Relaxed structures from a DFT study of Cl on Te's site at the coherent twin boundary on (111) in ZnTe (F-43m)

They can include metastable forms and reference structures, such as a clean host or a free molecule. Learned potentials proposed many of the starting structures, and made any amorphous part.

A guest at one site (ClTe119Zn120, charge +1), relaxed in r2SCAN:
240
Lattice="12.9704 -7.4884 0 0 14.9769 0 0 0 35.3345" pbc="T T T"
Te 6.491 -3.748 2.631
Te 10.814 -3.747 2.631
Te 0.005 -0.003 2.632
Te 4.328 -0.003 2.631
Te 8.653 -0.002 2.634
Te 2.167 3.741 2.631
Te 6.49 3.741 2.632
Te 10.814 3.742 2.631
Te 0.005 7.487 2.632
Te 4.329 7.485 2.634
Te 8.652 7.485 2.631
Te 2.167 11.23 2.631
Zn 8.654 -4.996 3.508
Zn 2.167 -1.251 3.508
Zn 6.49 -1.251 3.508
Zn 10.816 -1.251 3.51
Zn 0.005 2.493 3.508
Zn 4.328 2.493 3.509
Zn 8.652 2.495 3.51
Zn 2.166 6.237 3.51
Zn 6.492 6.236 3.51
Zn 10.814 6.238 3.508
Zn 0.005 9.983 3.509
Zn 4.329 9.982 3.508
Te 8.656 -4.998 6.161
Te 2.169 -1.252 6.162
Te 6.491 -1.252 6.16
Te 10.82 -1.254 6.163
Te 0.007 2.491 6.162
Te 4.329 2.491 6.162
Te 8.655 2.496 6.164
Te 2.166 6.234 6.164
Te 6.496 6.234 6.163
Te 10.817 6.237 6.162
Te 0.007 9.982 6.162
Te 4.33 9.982 6.16
Zn 10.819 -6.246 7.043
Zn 4.33 -2.499 7.043
Zn 8.655 -2.499 7.035
Zn 2.168 1.243 7.042
Zn 6.494 1.245 7.038
Zn 10.816 1.243 7.038
Zn 4.332 4.989 7.038
Zn 2.169 8.731 7.038
Zn 6.492 8.732 7.035
Zn 0.007 12.479 7.042
Zn 0.008 4.982 7.051
Zn 8.66 4.991 7.051
Te 10.818 -6.246 9.714
Te 4.329 -2.5 9.711
Te 8.655 -2.499 9.7
Te 2.171 1.243 9.712
Te 6.497 1.246 9.703
Te 10.818 1.24 9.704
Te 0.01 4.972 9.722
Te 4.336 4.988 9.704
Te 8.67 4.994 9.722
Te 2.17 8.728 9.703
Te 6.492 8.731 9.7
Te 0.009 12.475 9.712
Zn 8.65 -4.994 10.57
Zn 2.166 -1.251 10.583
Zn 6.495 -1.251 10.578
Zn 10.818 -1.256 10.58
Zn 0.01 2.473 10.606
Zn 4.337 2.494 10.579
Zn 8.659 2.492 10.581
Zn 2.172 6.232 10.581
Zn 6.497 6.236 10.58
Zn 10.833 6.243 10.606
Zn 0.009 9.974 10.579
Zn 4.331 9.977 10.578
Te 8.643 -4.99 13.226
Te 6.503 -1.253 13.232
Te 10.819 -1.255 13.236
Te 4.338 2.496 13.233
Te 8.658 2.491 13.236
Te 2.172 6.233 13.236
Te 6.496 6.235 13.236
Te 0.008 9.972 13.233
Te 4.336 9.972 13.232
Te 2.193 -1.266 13.254
Te 0.011 2.474 13.285
Te 10.833 6.242 13.285
Zn 10.798 -3.752 14.088
Zn 6.483 -3.743 14.117
Zn 0.048 -0.028 14.085
Zn 4.354 0.005 14.1
Zn 8.659 -0.004 14.118
Zn 2.184 3.745 14.108
Zn 6.501 3.741 14.115
Zn 10.819 3.725 14.108
Zn 0.011 7.477 14.115
Zn 4.333 7.48 14.118
Zn 8.649 7.501 14.088
Zn 2.173 11.203 14.1
Te 10.819 -3.705 16.75
Cl 0.198 -0.115 16.694
Te 8.619 7.46 16.75
Te 6.497 -3.751 16.768
Te 4.329 -0.025 16.751
Te 8.651 0.024 16.768
Te 12.969 0.004 16.766
Te 2.133 3.709 16.759
Te 6.481 3.744 16.766
Te 10.825 3.787 16.759
Te 4.305 7.473 16.768
Te 2.186 11.24 16.751
Zn 2.217 1.232 17.644
Zn 0.041 12.442 17.643
Zn 4.346 -2.509 17.67
Zn 8.635 -2.466 17.663
Zn 6.48 1.254 17.662
Zn 10.82 1.271 17.661
Zn 0.017 5.011 17.683
Zn 4.31 4.971 17.661
Zn 8.639 4.968 17.683
Zn 2.154 8.738 17.662
Zn 6.453 8.731 17.663
Zn 10.437 -6.026 17.806
Te 10.814 -6.243 20.342
Te 4.325 -2.497 20.305
Te 8.645 -2.49 20.302
Te 12.966 -2.477 20.31
Te 2.126 1.229 20.268
Te 6.473 1.246 20.3
Te 10.803 1.262 20.298
Te 4.308 4.991 20.298
Te 8.629 4.987 20.31
Te 2.158 8.748 20.299
Te 6.48 8.735 20.302
Te -0.001 12.521 20.268
Zn 8.623 -4.979 21.209
Zn 2.171 -1.254 21.2
Zn 6.482 -1.246 21.198
Zn 10.799 -1.232 21.197
Zn 0.012 2.53 21.198
Zn 4.305 2.491 21.17
Zn 8.634 2.489 21.199
Zn 12.966 2.515 21.17
Zn 6.466 6.241 21.197
Zn 10.786 6.213 21.198
Zn 2.162 6.256 21.199
Zn 4.32 9.986 21.198
Te 8.641 -4.989 23.839
Te 12.967 -4.99 23.829
Te 2.158 -1.246 23.83
Te 6.482 -1.246 23.834
Te 10.805 -1.24 23.832
Te 4.308 2.493 23.812
Te 8.639 2.496 23.833
Te 12.965 2.511 23.812
Te 2.157 6.247 23.833
Te 6.477 6.24 23.832
Te 10.805 6.242 23.829
Te 4.32 9.987 23.834
Zn 12.968 -7.487 24.725
Zn 6.477 -3.74 24.732
Zn 10.805 -3.737 24.725
Zn 4.321 0.004 24.725
Zn 8.642 0.002 24.731
Zn 12.966 0.014 24.718
Zn 2.159 3.75 24.725
Zn 6.471 3.741 24.718
Zn 10.802 3.744 24.725
Zn 4.319 7.492 24.731
Zn 8.639 7.487 24.725
Zn 2.157 11.233 24.725
Te 12.968 -7.487 27.373
Te 6.483 -3.743 27.378
Te 10.808 -3.742 27.373
Te 4.321 0.002 27.373
Te 8.644 0.001 27.377
Te 12.968 0.006 27.368
Te 2.16 3.746 27.373
Te 6.479 3.743 27.368
Te 10.806 3.745 27.373
Te 4.322 7.49 27.377
Te 8.645 7.489 27.373
Te 2.159 11.234 27.373
Zn 8.646 -4.991 28.265
Zn 2.16 -1.247 28.264
Zn 6.482 -1.246 28.267
Zn 10.809 -1.245 28.264
Zn -0.001 2.498 28.265
Zn 4.32 2.497 28.266
Zn 8.643 2.498 28.263
Zn 12.968 2.499 28.266
Zn 2.158 6.244 28.263
Zn 6.483 6.239 28.264
Zn 10.807 6.241 28.265
Zn 4.32 9.986 28.267
Te 8.647 -4.993 30.906
Te 2.162 -1.248 30.905
Te 6.485 -1.248 30.907
Te 10.81 -1.248 30.905
Te 0 2.496 30.905
Te 4.323 2.496 30.906
Te 8.646 2.497 30.905
Te 2.161 6.241 30.905
Te 6.486 6.24 30.905
Te 10.809 6.24 30.905
Te 0 9.985 30.906
Te 4.323 9.985 30.907
Zn 10.809 -6.241 31.789
Zn 4.324 -2.496 31.79
Zn 8.648 -2.496 31.789
Zn 2.162 1.248 31.789
Zn 6.486 1.249 31.79
Zn 10.808 1.248 31.789
Zn 0.001 4.992 31.79
Zn 4.323 4.993 31.789
Zn 8.647 4.992 31.79
Zn 2.162 8.736 31.79
Zn 6.486 8.736 31.789
Zn 0.001 12.481 31.789
Te 10.812 -6.242 34.435
Te 4.326 -2.498 34.436
Te 8.65 -2.497 34.436
Te 2.164 1.247 34.435
Te 6.488 1.247 34.436
Te 10.811 1.247 34.436
Te 0.003 4.991 34.436
Te 4.326 4.991 34.435
Te 8.649 4.991 34.436
Te 2.165 8.735 34.436
Te 6.488 8.735 34.436
Te 0.003 12.479 34.435
Zn 6.489 -3.746 35.316
Zn 10.812 -3.746 35.316
Zn 0.003 -0.002 35.316
Zn 4.326 -0.001 35.316
Zn 8.65 -0.001 35.318
Zn 2.165 3.743 35.316
Zn 6.488 3.743 35.316
Zn 10.812 3.743 35.316
Zn 0.003 7.487 35.316
Zn 4.327 7.487 35.318
Zn 8.65 7.487 35.316
Zn 2.165 11.231 35.316
